Relaxed surfaces of LuAgV2O7 (C2)

Miller indices refer to the conventional cell with roughly a = 7.4 Å, b = 8.9 Å, c = 5.0 Å, beta = 103.6°. A slab's termination, or an adsorbate's site, needn't be the most stable one. Unless it was free, the lattice is the bulk crystal's, which may come from another functional.

A (101) slab (4 Ag, 4 Lu, 28 O and 8 V atoms), relaxed in r2SCAN with the first 22 atoms held:
44
Lattice="8.846 0 0 0 9.8368 0 0 0 25.0177" pbc="T T F"
V 4.158 6.555 11.141
O 5.631 2.929 11.316
O 8.725 3.407 11.286
O 2.966 2.195 11.492
Lu 2.709 0 11.592
Ag 6.145 0 11.592
O 3.632 4.918 11.592
O 2.966 7.642 11.692
O 8.725 6.429 11.899
O 5.631 6.908 11.868
V 4.158 3.281 12.044
V 8.581 3.372 12.974
O 4.302 0.224 13.119
O 1.208 9.582 13.149
O 7.389 8.848 13.325
O 8.055 1.735 13.425
Ag 1.722 6.653 13.425
Lu 7.132 6.653 13.425
O 7.389 4.459 13.525
O 4.302 3.246 13.732
O 1.208 3.724 13.701
V 8.581 0.098 13.877
O 8.794 0.183 7.728
V 8.654 9.707 9.28
O 7.403 5.177 9.646
O 1.169 5.812 9.556
O 4.324 6.671 9.554
O 8.232 7.977 9.562
O 7.37 0.976 9.899
Lu 7.168 3.104 9.944
O 1.301 0.257 10.033
Ag 1.913 3.852 10.118
V 8.58 6.343 10.154
V 4.156 0.311 14.863
Ag 6.336 2.801 14.9
O 5.724 6.396 14.985
Lu 2.745 3.55 15.074
O 2.947 5.677 15.119
O 2.98 1.476 15.372
O 5.592 0.842 15.461
O 3.809 8.514 15.456
O 8.747 9.819 15.463
V 4.231 6.783 15.738
O 4.371 6.47 17.29

A (101) slab with OH added as an adsorbate (4 Ag, 1 H, 4 Lu, 29 O and 8 V atoms, net moment 1 μB), relaxed in r2SCAN with the first 33 atoms held:
46
Lattice="8.846 0 0 0 9.8368 0 0 0 25.0177" pbc="T T F"
O 8.794 0.183 6.478
V 8.654 9.707 8.03
O 1.169 5.812 8.306
O 4.324 6.671 8.304
O 8.232 7.977 8.312
O 7.403 5.177 8.396
O 7.37 0.976 8.649
Lu 7.168 3.104 8.694
O 1.301 0.257 8.783
Ag 1.913 3.852 8.868
V 8.58 6.343 8.904
V 4.158 6.555 9.891
O 8.725 3.407 10.036
O 5.631 2.929 10.066
O 2.966 2.195 10.242
Lu 2.709 0 10.342
Ag 6.145 0 10.342
O 3.632 4.918 10.342
O 2.966 7.642 10.442
O 8.725 6.429 10.649
O 5.631 6.908 10.618
V 4.158 3.281 10.794
V 8.581 3.372 11.724
O 4.302 0.224 11.869
O 1.208 9.582 11.899
O 7.389 8.848 12.075
O 8.055 1.735 12.175
Ag 1.722 6.653 12.175
Lu 7.132 6.653 12.175
O 7.389 4.459 12.275
O 4.302 3.246 12.482
O 1.208 3.724 12.451
V 8.581 0.098 12.627
V 4.175 0.328 13.597
Ag 6.344 2.833 13.722
O 5.707 6.44 13.718
O 2.915 5.772 13.827
Lu 2.921 3.603 13.974
O 2.974 1.431 14.053
O 5.655 0.911 14.167
O 8.743 9.806 14.213
O 3.864 8.569 14.268
V 4.221 6.809 14.477
O 4.819 3.638 15.073
H 5.115 4.429 15.548
O 4.377 6.416 16.018

A (101) slab with OH added as an adsorbate (4 Ag, 1 H, 4 Lu, 29 O and 8 V atoms, net moment 1 μB), relaxed in r2SCAN with the first 33 atoms held:
46
Lattice="8.846 0 0 0 9.8368 0 0 0 25.0177" pbc="T T F"
O 8.794 0.183 6.478
V 8.654 9.707 8.03
O 1.169 5.812 8.306
O 4.324 6.671 8.304
O 8.232 7.977 8.312
O 7.403 5.177 8.396
O 7.37 0.976 8.649
Lu 7.168 3.104 8.694
O 1.301 0.257 8.783
Ag 1.913 3.852 8.868
V 8.58 6.343 8.904
V 4.158 6.555 9.891
O 8.725 3.407 10.036
O 5.631 2.929 10.066
O 2.966 2.195 10.242
Lu 2.709 0 10.342
Ag 6.145 0 10.342
O 3.632 4.918 10.342
O 2.966 7.642 10.442
O 8.725 6.429 10.649
O 5.631 6.908 10.618
V 4.158 3.281 10.794
V 8.581 3.372 11.724
O 4.302 0.224 11.869
O 1.208 9.582 11.899
O 7.389 8.848 12.075
O 8.055 1.735 12.175
Ag 1.722 6.653 12.175
Lu 7.132 6.653 12.175
O 7.389 4.459 12.275
O 4.302 3.246 12.482
O 1.208 3.724 12.451
V 8.581 0.098 12.627
Ag 6.297 2.84 13.521
V 4.146 0.345 13.602
O 2.969 5.773 13.692
O 5.75 6.422 13.742
O 2.894 1.409 13.979
Lu 2.68 3.562 13.989
O 5.559 0.994 14.219
O 3.862 8.559 14.248
O 8.738 9.786 14.208
V 4.231 6.811 14.443
O 2.17 3.928 15.891
O 4.274 6.409 15.98
H 2.308 4.483 16.659

A (101) slab with OH added as an adsorbate (4 Ag, 1 H, 4 Lu, 29 O and 8 V atoms, net moment 1 μB), relaxed in r2SCAN with the first 33 atoms held:
46
Lattice="8.846 0 0 0 9.8368 0 0 0 25.0177" pbc="T T F"
O 8.794 0.183 6.478
V 8.654 9.707 8.03
O 1.169 5.812 8.306
O 4.324 6.671 8.304
O 8.232 7.977 8.312
O 7.403 5.177 8.396
O 7.37 0.976 8.649
Lu 7.168 3.104 8.694
O 1.301 0.257 8.783
Ag 1.913 3.852 8.868
V 8.58 6.343 8.904
V 4.158 6.555 9.891
O 8.725 3.407 10.036
O 5.631 2.929 10.066
O 2.966 2.195 10.242
Lu 2.709 0 10.342
Ag 6.145 0 10.342
O 3.632 4.918 10.342
O 2.966 7.642 10.442
O 8.725 6.429 10.649
O 5.631 6.908 10.618
V 4.158 3.281 10.794
V 8.581 3.372 11.724
O 4.302 0.224 11.869
O 1.208 9.582 11.899
O 7.389 8.848 12.075
O 8.055 1.735 12.175
Ag 1.722 6.653 12.175
Lu 7.132 6.653 12.175
O 7.389 4.459 12.275
O 4.302 3.246 12.482
O 1.208 3.724 12.451
V 8.581 0.098 12.627
Ag 6.278 2.809 13.392
V 4.174 0.355 13.602
O 3.011 5.778 13.684
O 5.771 6.437 13.747
O 2.968 1.447 14.008
Lu 2.587 3.622 14.07
O 5.631 1.013 14.18
O 8.741 9.782 14.206
O 3.91 8.592 14.283
V 4.246 6.808 14.446
O 1.409 3.756 15.632
O 4.3 6.363 15.97
H 0.981 3.735 16.483

A (101) slab (4 Ag, 4 Lu, 28 O and 8 V atoms), relaxed in HSE06+D4 with the first 33 atoms held:
44
Lattice="8.846 0 0 0 9.8368 0 0 0 25.0177" pbc="T T F"
O 8.794 0.183 6.478
V 8.654 9.707 8.03
O 1.169 5.812 8.306
O 4.324 6.671 8.304
O 8.232 7.977 8.312
O 7.403 5.177 8.396
O 7.37 0.976 8.649
Lu 7.168 3.104 8.694
O 1.301 0.257 8.783
Ag 1.913 3.852 8.868
V 8.58 6.343 8.904
V 4.158 6.555 9.891
O 8.725 3.407 10.036
O 5.631 2.929 10.066
O 2.966 2.195 10.242
Lu 2.709 0 10.342
Ag 6.145 0 10.342
O 3.632 4.918 10.342
O 2.966 7.642 10.442
O 8.725 6.429 10.649
O 5.631 6.908 10.618
V 4.158 3.281 10.794
V 8.581 3.372 11.724
O 4.302 0.224 11.869
O 1.208 9.582 11.899
O 7.389 8.848 12.075
O 8.055 1.735 12.175
Ag 1.722 6.653 12.175
Lu 7.132 6.653 12.175
O 7.389 4.459 12.275
O 4.302 3.246 12.482
O 1.208 3.724 12.451
V 8.581 0.098 12.627
V 4.15 0.282 13.597
Ag 6.349 2.771 13.69
O 5.722 6.398 13.74
Lu 2.742 3.525 13.829
O 2.975 5.647 13.893
O 2.994 1.448 14.112
O 3.793 8.484 14.149
O 5.571 0.785 14.199
O 8.744 9.823 14.196
V 4.238 6.776 14.48
O 4.383 6.514 16.024

A (101) slab with OH added as an adsorbate (4 Ag, 1 H, 4 Lu, 29 O and 8 V atoms, net moment 1 μB), relaxed in HSE06+D4 with the first 33 atoms held:
46
Lattice="8.846 0 0 0 9.8368 0 0 0 25.0177" pbc="T T F"
O 8.794 0.183 6.478
V 8.654 9.707 8.03
O 1.169 5.812 8.306
O 4.324 6.671 8.304
O 8.232 7.977 8.312
O 7.403 5.177 8.396
O 7.37 0.976 8.649
Lu 7.168 3.104 8.694
O 1.301 0.257 8.783
Ag 1.913 3.852 8.868
V 8.58 6.343 8.904
V 4.158 6.555 9.891
O 8.725 3.407 10.036
O 5.631 2.929 10.066
O 2.966 2.195 10.242
Lu 2.709 0 10.342
Ag 6.145 0 10.342
O 3.632 4.918 10.342
O 2.966 7.642 10.442
O 8.725 6.429 10.649
O 5.631 6.908 10.618
V 4.158 3.281 10.794
V 8.581 3.372 11.724
O 4.302 0.224 11.869
O 1.208 9.582 11.899
O 7.389 8.848 12.075
O 8.055 1.735 12.175
Ag 1.722 6.653 12.175
Lu 7.132 6.653 12.175
O 7.389 4.459 12.275
O 4.302 3.246 12.482
O 1.208 3.724 12.451
V 8.581 0.098 12.627
V 4.168 0.314 13.577
Ag 6.341 2.787 13.731
O 5.705 6.449 13.724
O 2.946 5.757 13.842
O 2.984 1.408 14.029
Lu 2.923 3.592 13.975
O 5.646 0.889 14.146
O 3.856 8.561 14.221
O 8.743 9.814 14.195
V 4.228 6.811 14.47
O 4.845 3.586 15.065
H 5.148 4.366 15.544
O 4.383 6.453 16.003
